Relaxed structures from a DFT study of a Si dangling bond (backed by two Si and one O) near the interface of Al2O3/SiO2 on Si(001)

They can include metastable forms and reference structures, such as a clean host or a free molecule. Learned potentials proposed many of the starting structures, and made any amorphous part.

A periodic cell (Al84H7O238Si236, net moment 1 μB), relaxed in HSE06:
565
Lattice="10.8885 10.8885 0 -10.8885 10.8885 0 -0.3053 0.1939 35.7492" pbc="T T T"
Si -3.797 7.079 0.099
Si -3.797 17.968 0.099
Si 1.057 6.564 0.288
Si 1.056 17.453 0.289
Si -1.64 9.367 0.415
Si 9.249 9.366 0.415
Si -4.274 12.025 0.439
Si 6.615 12.025 0.44
Si -1.05 4.274 0.536
Si -1.051 15.163 0.537
Si -6.567 9.944 0.566
Si 4.322 9.945 0.565
Si -8.885 12.678 0.633
Si 2.004 12.677 0.632
Si -7.279 14.444 0.552
Si 3.609 14.444 0.552
Si -5.405 8.155 1.543
Si 5.483 8.155 1.543
Si 2.69 5.435 1.618
Si -2.717 5.522 1.612
Si 2.69 16.323 1.618
Si -2.718 16.41 1.612
Si 0.004 8.202 1.653
Si -5.443 13.606 1.747
Si 5.446 13.607 1.747
Si 0.003 19.091 1.654
Si 0.156 2.721 1.772
Si -2.737 10.89 1.789
Si 8.151 10.89 1.789
Si 0.156 13.609 1.772
Si -8.018 11.026 2.025
Si 2.87 11.026 2.024
Si -6.779 6.811 2.931
Si 4.11 6.811 2.931
Si -1.298 1.373 3.049
Si -4.055 4.147 2.997
Si -1.298 12.262 3.049
Si -4.055 15.035 2.997
Si 1.413 4.143 3.145
Si -1.356 6.849 3.052
Si -9.51 9.547 3.062
Si -4.1 9.491 3.076
Si 1.379 9.546 3.062
Si 6.789 9.491 3.075
Si 1.413 15.031 3.145
Si -1.356 17.737 3.052
Si -6.656 12.342 3.321
Si 4.232 12.342 3.321
Si -2.675 2.768 4.369
Si -5.426 5.488 4.371
Si -0.004 5.481 4.44
Si -8.117 8.164 4.369
Si -2.7 8.191 4.436
Si 2.771 8.164 4.369
Si -10.861 10.907 4.435
Si 0.028 10.907 4.435
Si -2.675 13.656 4.37
Si -5.426 16.376 4.371
Si -0.004 16.369 4.44
Si -2.7 19.08 4.436
Si -5.357 10.859 4.529
Si 5.531 10.858 4.528
Si -8.106 13.709 4.531
Si 2.782 13.709 4.531
Si -1.344 4.103 5.792
Si -4.067 6.829 5.769
Si 1.402 6.83 5.761
Si -6.784 9.517 5.803
Si 4.104 9.517 5.803
Si -1.335 9.557 5.792
Si -9.495 12.285 5.792
Si -3.983 12.276 5.787
Si 1.393 12.285 5.792
Si 6.906 12.276 5.785
Si -1.344 14.991 5.793
Si -6.74 15.058 5.834
Si 4.148 15.058 5.834
Si -4.067 17.716 5.769
Si 1.402 17.719 5.761
Si -1.335 20.445 5.793
Si -2.705 5.476 7.137
Si 0.046 8.192 7.122
Si -8.138 10.912 7.138
Si 2.75 10.912 7.137
Si -5.373 13.637 7.123
Si 5.515 13.636 7.121
Si -2.705 16.365 7.138
Si 0.046 19.081 7.123
Si 0.037 2.751 7.162
Si 2.753 5.502 7.168
Si -5.41 8.175 7.166
Si 5.478 8.175 7.165
Si -2.66 10.926 7.173
Si 8.228 10.925 7.172
Si 0.037 13.64 7.162
Si 2.753 16.392 7.169
Si -1.302 1.379 8.529
Si -4.057 4.12 8.495
Si 1.403 4.123 8.526
Si -6.786 6.847 8.537
Si -1.317 6.835 8.486
Si 4.102 6.846 8.536
Si -9.487 9.542 8.491
Si 1.4 9.542 8.489
Si -4.037 9.553 8.515
Si 6.852 9.552 8.514
Si -6.751 12.28 8.47
Si -1.302 12.269 8.53
Si 4.137 12.28 8.469
Si -4.057 15.009 8.497
Si 1.402 15.013 8.526
Si -1.316 17.724 8.488
Si -2.674 2.78 9.825
Si 5.451 10.897 9.849
Si -2.674 13.668 9.827
Si -5.439 5.457 9.865
Si 0.041 5.506 9.884
Si -8.143 8.209 9.892
Si -2.655 8.191 9.875
Si 2.742 8.207 9.889
Si -10.833 10.873 9.861
Si -5.438 10.898 9.853
Si 0.057 10.874 9.862
Si -8.08 13.65 9.854
Si 2.809 13.652 9.852
Si -5.439 16.348 9.867
Si 0.041 16.395 9.886
Si -2.654 19.08 9.876
Si -9.426 12.23 11.144
Si 1.464 12.234 11.143
Si -4.067 12.309 11.121
Si 6.822 12.307 11.117
Si -1.332 4.131 11.205
Si -4.063 6.821 11.18
Si -1.333 15.02 11.208
Si -4.065 17.713 11.184
Si 1.396 6.87 11.285
Si -6.786 9.543 11.264
Si -1.258 9.507 11.27
Si 4.099 9.541 11.258
Si -6.786 15.033 11.289
Si 4.104 15.032 11.289
Si 1.397 17.759 11.287
Si -1.256 20.396 11.272
Si 0.127 2.739 12.417
Si -2.679 10.971 12.417
Si 8.208 10.97 12.417
Si 0.126 13.628 12.419
Si -2.736 5.481 12.561
Si -5.415 8.137 12.58
Si 5.47 8.143 12.581
Si -8.157 10.904 12.619
Si 2.735 10.908 12.613
Si -5.366 13.639 12.554
Si 5.521 13.633 12.551
Si -2.739 16.37 12.564
Si 2.726 5.524 12.688
Si 2.726 16.411 12.689
Si 0.086 8.175 12.766
Si 0.089 19.063 12.77
Si -1.279 1.435 13.702
Si -4.015 9.614 13.743
Si 6.863 9.622 13.744
Si -1.281 12.325 13.703
Si 1.291 4.086 13.932
Si -6.772 12.317 13.87
Si 4.123 12.304 13.873
Si 1.292 14.973 13.934
Si -4.018 4.072 13.96
Si -1.386 6.727 14.015
Si -4.022 14.967 13.969
Si -1.385 17.615 14.016
Si -6.722 6.829 14.1
Si 4.161 6.832 14.1
Si -9.428 9.62 14.176
Si 1.457 9.626 14.164
Si -2.219 3.056 15.084
Si -2.499 8.503 15.098
Si -5.466 10.829 15.089
Si 5.408 10.812 15.108
Si -2.226 13.941 15.086
Si -2.503 19.395 15.088
Si -0.549 4.855 15.21
Si -0.326 10.826 15.225
Si 10.564 10.826 15.226
Si -7.968 13.847 15.179
Si 2.923 13.841 15.176
Si -0.552 15.741 15.212
Si -5.638 15.997 15.349
Si 5.256 15.989 15.338
Si -7.68 8.549 15.435
Si 3.192 8.552 15.427
O -1.273 9.517 15.382
O -1.279 20.411 15.376
O 4.384 9.637 15.602
O -6.495 9.65 15.577
O -6.866 14.965 15.603
O 4.029 14.957 15.599
H 6.056 11.418 16.297
O -2.602 13.107 16.468
O 8.296 13.114 16.469
H -0.159 5.17 16.612
O -3.165 8.335 16.588
O 7.717 8.34 16.577
O -8.554 13.258 16.584
O 2.336 13.258 16.583
H -0.16 16.058 16.614
O -0.454 0.656 16.696
O -0.455 11.546 16.695
O -5.076 5.358 16.843
O -5.095 16.257 16.859
O -7.932 8.178 17.028
O 2.899 8.188 17.014
Si -1.707 12.22 17.502
Si 9.189 12.226 17.506
Si -2.799 7.823 18.049
Si -2.805 18.717 18.039
O -3.003 6.242 18.069
O -3.007 17.136 18.056
O -7.039 10.409 18.237
O 3.835 10.408 18.237
Si -8.304 13.27 18.169
Si 2.58 13.271 18.168
Si -4.382 5.416 18.286
O -2.571 11.163 18.346
Si -4.383 16.312 18.294
Si -7.613 8.908 18.435
Si 3.246 8.91 18.418
O 8.319 11.175 18.351
O -1.068 2.435 18.514
O -6.734 12.898 18.539
O 4.149 12.897 18.54
O -1.08 13.317 18.514
O -1.307 8.06 18.627
O -1.315 18.953 18.621
O 2.312 3.834 18.853
O -9.252 12.18 18.882
O 1.629 12.184 18.882
O 2.309 14.724 18.852
O -3.951 4.017 18.971
O -3.947 14.912 18.974
O -3.799 8.647 19.149
O 7.081 8.657 19.129
O -9.034 9.03 19.228
O 1.838 9.046 19.232
Si -6.552 11.495 19.313
Si 4.328 11.492 19.311
O -5.217 6.153 19.407
O 5.692 6.159 19.433
O 4.196 8.246 19.486
O -6.668 8.277 19.531
Al -3.281 10.36 19.69
Al 7.603 10.363 19.688
O -5.048 11.129 19.892
O 5.833 11.127 19.889
Al 5.729 7.749 20.045
Si -0.937 2.718 20.071
Al -5.145 7.723 20.062
Si -0.943 13.602 20.07
Si -1.214 18.914 20.249
O 0.104 3.914 20.285
Si -1.206 8.022 20.255
O 0.096 14.799 20.279
Si 1.71 14.921 20.348
Si 1.718 4.033 20.351
Si -3.816 3.799 20.567
O -1.71 9.549 20.621
O 9.17 9.551 20.617
Al -9.347 11.913 20.577
Al 1.538 11.912 20.576
Si -3.817 14.691 20.57
O -2.347 3.094 20.75
O -7.394 11.595 20.745
O 3.487 11.592 20.744
O -0.341 1.331 20.818
Si 1.564 8.779 20.772
O -0.344 12.218 20.818
O -2.351 13.978 20.753
Si 1.563 19.665 20.766
O -1.961 6.802 20.899
O 0.267 7.885 20.864
O -1.966 17.693 20.898
O 0.26 18.78 20.852
O 2.163 5.416 20.958
O -4.983 13.705 21.041
O 5.907 13.702 21.041
O 2.145 16.307 20.954
O 2.147 2.668 21.244
O 2.142 13.557 21.243
O -3.088 11.349 21.294
O 7.798 11.355 21.29
Al -4.644 12.072 21.416
Al 6.239 12.068 21.414
O -9.5 10.271 21.486
O 1.383 10.271 21.494
O -3.732 5.044 21.632
Al -1.4 10.976 21.648
Al 9.485 10.979 21.643
O -3.729 15.929 21.644
O 6.027 8.063 21.716
O -4.838 7.966 21.752
O 2.537 8.154 21.924
O 2.523 19.037 21.927
Al -2.088 5.626 22.159
Al 2.862 6.388 22.174
Al -7.338 12.81 22.233
Al 3.545 12.811 22.233
Al -2.082 16.515 22.157
Al 2.846 17.271 22.175
O 4.484 5.829 22.519
O 4.467 16.712 22.508
O -5.74 12.041 22.788
O 5.141 12.037 22.785
O -1.033 4.524 22.9
O -1.027 15.412 22.898
Al -4.634 5.958 23.043
Al -8.54 9.921 23.055
Al 2.345 9.927 23.061
Al -4.621 16.819 23.07
Al -5.321 8.625 23.247
Al 5.566 8.638 23.243
O 9.998 10.879 23.248
O -0.892 10.882 23.254
O -8.292 11.708 23.375
O 2.592 11.712 23.377
O -6.844 9.536 23.517
O -7.536 14.047 23.546
O 3.353 14.049 23.546
O -2.827 6.44 23.553
O 4.035 9.537 23.552
O -2.822 17.319 23.557
O 2.331 5.832 23.78
O 2.324 16.718 23.783
Al 4.005 4.763 23.934
Al 4.009 15.653 23.929
O -4.494 9.99 24.093
O 6.393 9.999 24.096
O -5.015 15.416 24.079
O 5.875 15.432 24.064
O 0.501 2.465 24.25
Al -5.965 10.993 24.162
Al 4.925 11.003 24.172
O -5.094 7.27 24.295
O 5.81 7.277 24.283
O 0.5 13.355 24.255
Al -0.773 3.742 24.381
Al -0.772 14.633 24.382
Al -0.704 1.157 24.483
O -0.148 7.529 24.471
Al -0.707 12.048 24.489
Al -8.685 13.074 24.518
Al 2.203 13.078 24.52
O -0.149 18.419 24.47
O -9.22 9.422 24.614
O 1.663 9.424 24.617
Al 1.038 6.282 24.844
Al -1.881 7.205 24.794
Al 1.036 17.171 24.847
Al -1.88 18.094 24.797
O -1.925 2.361 24.904
O -1.928 13.255 24.908
O -2.051 8.944 25.033
O -2.051 19.833 25.029
Al -0.138 9.265 25.234
Al -0.138 20.154 25.231
O -0.058 4.971 25.423
O -0.062 15.862 25.426
Al -3.561 9.624 25.548
Al 7.33 9.628 25.547
O 4.093 4.713 25.711
Al -7.753 9.394 25.683
Al 3.146 9.392 25.67
O -6.731 10.948 25.744
O -10.998 11.045 25.729
O -0.115 11.045 25.735
O 4.099 15.605 25.707
O 4.16 10.957 25.752
Al -4.963 15.136 25.815
Al 5.934 15.143 25.797
O -7.129 7.775 25.928
O 3.766 7.77 25.921
Al -5.488 7.199 26.019
Al 5.409 7.204 26.01
O -5.108 13.203 25.988
O 5.783 13.207 25.98
Al -3.254 13.019 26.223
Al 7.637 13.022 26.217
O -8.223 13.066 26.222
O 2.667 13.072 26.223
O -3.187 11.126 26.318
O 7.705 11.129 26.318
O -3.277 3.932 26.377
O -3.285 14.816 26.394
O 1.496 6.554 26.531
O -2.035 6.749 26.519
O 1.493 17.446 26.534
O -2.038 17.639 26.521
O -4.646 8.668 26.63
O 6.245 8.671 26.628
O -4.6 5.851 26.722
O -4.601 16.743 26.718
Al -6.565 12.603 26.829
Al 4.327 12.608 26.829
O -0.148 9.068 27.043
O -0.152 19.958 27.04
Al 0.278 5.354 27.207
Al 0.279 16.242 27.21
Al 3.322 4.697 27.256
Al -2.905 5.387 27.321
O -8.397 9.213 27.337
O 2.501 9.213 27.327
Al 3.328 15.584 27.253
Al -2.907 16.277 27.325
Al 2.637 7.448 27.542
Al -10.714 10.992 27.469
Al 0.177 10.991 27.472
Al 2.634 18.336 27.547
O 1.643 4.223 27.562
O 1.647 15.114 27.561
O -0.059 2.069 27.704
Al -1.287 7.933 27.727
O -0.057 12.959 27.71
Al -1.288 18.823 27.728
O -1.235 4.519 27.823
O -1.234 15.408 27.825
Al 1.662 2.416 27.877
Al 1.664 13.306 27.877
O 3.903 6.203 27.967
O -2.773 12.793 27.964
O 8.112 12.799 27.961
O -6.712 14.204 27.998
O 4.18 14.205 27.998
O 3.905 17.093 27.965
Al -2.758 10.963 28.067
Al 8.129 10.968 28.067
O -9.121 11.469 28.072
O 1.771 11.469 28.07
O -2.701 8.91 28.239
O 8.187 8.911 28.24
Al -1.419 2.865 28.434
Al -4.481 8.762 28.434
Al 6.408 8.763 28.433
O -6.525 11.592 28.408
O 4.366 11.596 28.41
Al -1.419 13.753 28.436
O -0.318 6.623 28.486
Al -7.857 10.359 28.505
Al 3.038 10.359 28.498
O -0.319 17.513 28.488
O -1.102 10.844 28.717
O 9.786 10.847 28.716
O -6.245 9.028 28.888
O 4.645 9.032 28.886
O -4.216 10.716 28.999
O 6.673 10.719 29.001
O -2.802 5.757 29.336
O -2.804 16.646 29.335
O -4.843 7.138 29.428
O 6.044 7.139 29.426
O 2.321 7.242 29.414
O 2.322 18.127 29.416
O 2.259 2.729 29.681
Al -0.984 5.304 29.662
Al -6.751 6.725 29.689
Al 4.135 6.725 29.689
Si -5.417 11.585 29.708
Si 5.471 11.587 29.709
O 2.261 13.618 29.681
Al -0.984 16.192 29.663
Al -6.853 14.152 29.772
Al 4.037 14.153 29.772
O -1.521 3.556 30.054
O -1.524 14.446 30.056
O 0.81 4.844 30.238
O -8.048 9.882 30.213
O 2.841 9.884 30.207
O -5.531 13.09 30.22
O 5.359 13.092 30.223
O 0.81 15.732 30.237
O 4.111 5.015 30.435
Si -0.928 10.756 30.364
Si 9.961 10.755 30.363
O 4.112 15.904 30.435
Si -3.77 6.474 30.465
Si -6.565 9.236 30.516
Si 4.324 9.238 30.513
Si -3.771 17.365 30.464
Al 1.234 6.7 30.732
O -1.2 9.22 30.72
O -10.316 11.064 30.701
O 0.573 11.065 30.7
Al 1.234 17.587 30.733
O -1.198 20.107 30.716
Si 1.386 3.446 30.936
O -5.735 10.553 30.943
O 5.153 10.554 30.943
O -1.946 11.817 30.929
O 8.943 11.816 30.93
Si 1.387 14.335 30.936
O -0.62 6.641 30.993
O -0.621 17.528 30.995
O -6.544 7.814 31.175
O 4.344 7.816 31.173
O -3.019 7.641 31.284
O -3.019 18.531 31.282
Al -1.445 2.507 31.48
Al -9.18 10.126 31.524
Al 1.71 10.126 31.521
Al -1.445 13.396 31.48
Si -1.471 7.909 31.582
Si -1.472 18.798 31.581
O 0.271 2.688 31.747
O -4.303 5.602 31.727
O 0.272 13.576 31.745
O -4.304 16.492 31.727
O 2.712 3.611 31.923
O 2.712 14.5 31.923
Si 3.386 5.087 31.988
O 2.242 6.153 32.028
O 1.196 8.445 31.954
Si 3.386 15.976 31.988
O 2.241 17.04 32.03
O 1.195 19.333 31.954
O -2.568 2.865 32.684
O -8.287 10.942 32.732
O 2.602 10.941 32.73
O -2.567 13.753 32.685
O 4.465 5.317 33.128
O -1.056 8.052 33.139
O 4.465 16.204 33.129
O -1.058 18.942 33.138
Si -4.836 5.552 33.294
Si -4.836 16.441 33.294
Si 0.515 8.37 33.465
Si 0.513 19.258 33.465
O -4.264 4.274 34.049
O 0.642 9.886 34.004
O -4.264 15.163 34.047
O 0.641 20.775 34.003
Si -3.146 3.114 34.117
Si -3.147 14.002 34.117
Si -8.879 10.775 34.199
Si 2.011 10.775 34.197
O -4.563 6.783 34.329
O -4.563 17.672 34.329
O 1.137 7.358 34.549
O 1.135 18.247 34.55
O -3.869 12.737 34.821
O 7.02 12.737 34.821
O -9.316 12.162 34.894
O 1.574 12.163 34.892
H -7.241 14.864 34.881
H 3.648 14.864 34.881
H -1.423 10.302 35.003
H 9.466 10.301 35.003
O -1.937 3.609 35.055
O -7.877 9.835 35.066
O 3.014 9.836 35.064
O -1.938 14.497 35.056
O -3.006 8.444 35.578
O 7.883 8.444 35.578
O -0.339 5.597 35.678
O -5.719 11.141 35.726
O 5.17 11.141 35.726
O -0.339 16.485 35.679
